Relaxed surfaces of CdAlSbTe (R3m)

Miller indices refer to the conventional cell with roughly a = 4.5 Å, c = 21.9 Å. A slab's termination, or an adsorbate's site, needn't be the most stable one. Unless it was free, the lattice is the bulk crystal's, which may come from another functional.

A (11-20) slab (7 Al, 7 Cd, 7 Sb and 7 Te atoms), relaxed in r2SCAN+rVV10:
28
Lattice="7.6984 0 0 2.5661 7.3803 0 0 0 27.714" pbc="T T F"
Te 5.153 6.167 6.851
Sb 7.816 2.907 7.005
Cd 0.302 0.241 7.651
Al 5.479 3.773 7.818
Cd 6.312 7.282 9.201
Al 8.871 3.545 9.365
Te 8.913 6.203 9.398
Sb 3.735 2.688 9.479
Sb 7.648 2.756 11.636
Te 5.078 6.184 11.561
Cd 10.197 7.361 11.639
Al 5.071 3.52 11.669
Sb 3.768 2.716 13.857
Al 8.915 3.553 13.857
Te 8.913 6.203 13.857
Cd 6.312 7.313 13.857
Al 5.071 3.52 16.044
Sb 7.648 2.756 16.078
Cd 10.197 7.361 16.075
Te 5.078 6.184 16.153
Sb 3.735 2.688 18.235
Al 8.871 3.545 18.349
Te 8.913 6.203 18.316
Cd 6.312 7.282 18.513
Al 5.479 3.773 19.896
Cd 0.302 0.241 20.062
Sb 7.816 2.907 20.709
Te 5.153 6.167 20.863

A (01-18) slab (7 Al, 7 Cd, 7 Sb and 7 Te atoms), relaxed in r2SCAN+rVV10 with the first 12 atoms held:
28
Lattice="4.4447 0 0 0 12.6423 0 0 0 28.0588" pbc="T T F"
Te 0 1.693 11.684
Al 2.222 9.663 11.78
Cd 2.222 3.413 11.879
Sb 0 8.155 11.881
Te 2.222 11.21 13.931
Al 0 6.538 14.027
Cd 0 0.288 14.126
Sb 2.222 5.03 14.128
Te 0 8.085 16.178
Al 2.222 3.413 16.274
Sb 0 1.905 16.375
Cd 2.222 9.805 16.373
Te 0 7.887 6.858
Sb 0 1.545 7.27
Cd 2.222 9.289 7.723
Al 2.222 2.771 8.043
Cd 0 6.772 9.423
Al 0 0.105 9.527
Te 2.222 4.935 9.466
Sb 2.222 11.259 9.657
Te 2.222 4.999 18.43
Al 0 0.312 18.551
Sb 2.222 11.48 18.561
Cd 0 6.801 18.733
Cd 2.222 2.904 20.189
Al 2.222 9.448 20.244
Te 0 1.465 20.96
Sb 0 8.267 21.089

A (01-15) slab (5 Al, 5 Cd, 5 Sb and 5 Te atoms), relaxed in r2SCAN+rVV10 with the first 8 atoms held:
20
Lattice="4.4447 0 0 2.2223 9.7788 0 0 0 27.7383" pbc="T T F"
Cd 4.445 9.463 11.628
Te 2.222 7.744 11.833
Al 4.445 3.219 13
Sb 2.222 1.774 13.444
Cd 2.222 6.938 14.533
Te 4.445 5.219 14.738
Al 2.222 0.694 15.905
Sb 2.222 9.028 16.349
Sb 2.222 6.425 7.456
Al 4.445 7.738 7.967
Te 2.222 0.47 8.662
Cd 4.444 2.047 9.227
Al 2.222 5.769 10.06
Sb 4.444 4.37 10.596
Te 2.222 2.757 17.542
Cd 4.444 4.58 17.591
Al 2.222 7.874 18.868
Sb 4.444 6.519 19.472
Cd 2.222 1.1 19.75
Te 2.222 9.725 20.84

A (10-14) slab (10 Al, 10 Cd, 10 Sb and 10 Te atoms), relaxed in r2SCAN+rVV10 with the first 20 atoms held:
40
Lattice="8.8893 0 0 0 8.9893 0 0 0 30.2506" pbc="T T F"
Sb 0 6.676 11.929
Sb 4.445 6.676 11.929
Te 0 1.983 12.068
Te 4.445 1.983 12.068
Cd 0 4.402 13.51
Cd 4.445 4.402 13.51
Al 0 8.797 13.58
Al 4.445 8.797 13.58
Sb 2.222 8.874 15.09
Sb 6.667 8.874 15.09
Te 2.222 4.18 15.228
Te 6.667 4.18 15.228
Al 2.222 2.005 16.74
Al 6.667 2.005 16.74
Cd 2.222 6.6 16.671
Cd 6.667 6.6 16.671
Sb 0 2.082 18.25
Sb 4.445 2.082 18.25
Te 0 6.378 18.388
Te 4.445 6.378 18.388
Cd 0 8.723 8.606
Sb 1.943 4.512 8.691
Sb 6.947 4.512 8.69
Te 2.6 8.722 8.777
Te 6.289 8.721 8.776
Al 4.445 4.565 8.867
Cd 2.24 2.211 10.315
Cd 6.649 2.211 10.315
Al 2.236 6.582 10.418
Al 6.653 6.582 10.418
Al 4.488 4.128 19.932
Al 8.846 4.129 19.932
Cd 4.608 8.9 19.97
Cd 8.726 8.9 19.97
Al 2.222 6.508 20.461
Sb 2.222 4.148 21.43
Sb 6.667 4.595 21.444
Te 2.223 8.77 21.578
Te 6.667 8.323 21.818
Cd 6.667 1.99 21.887
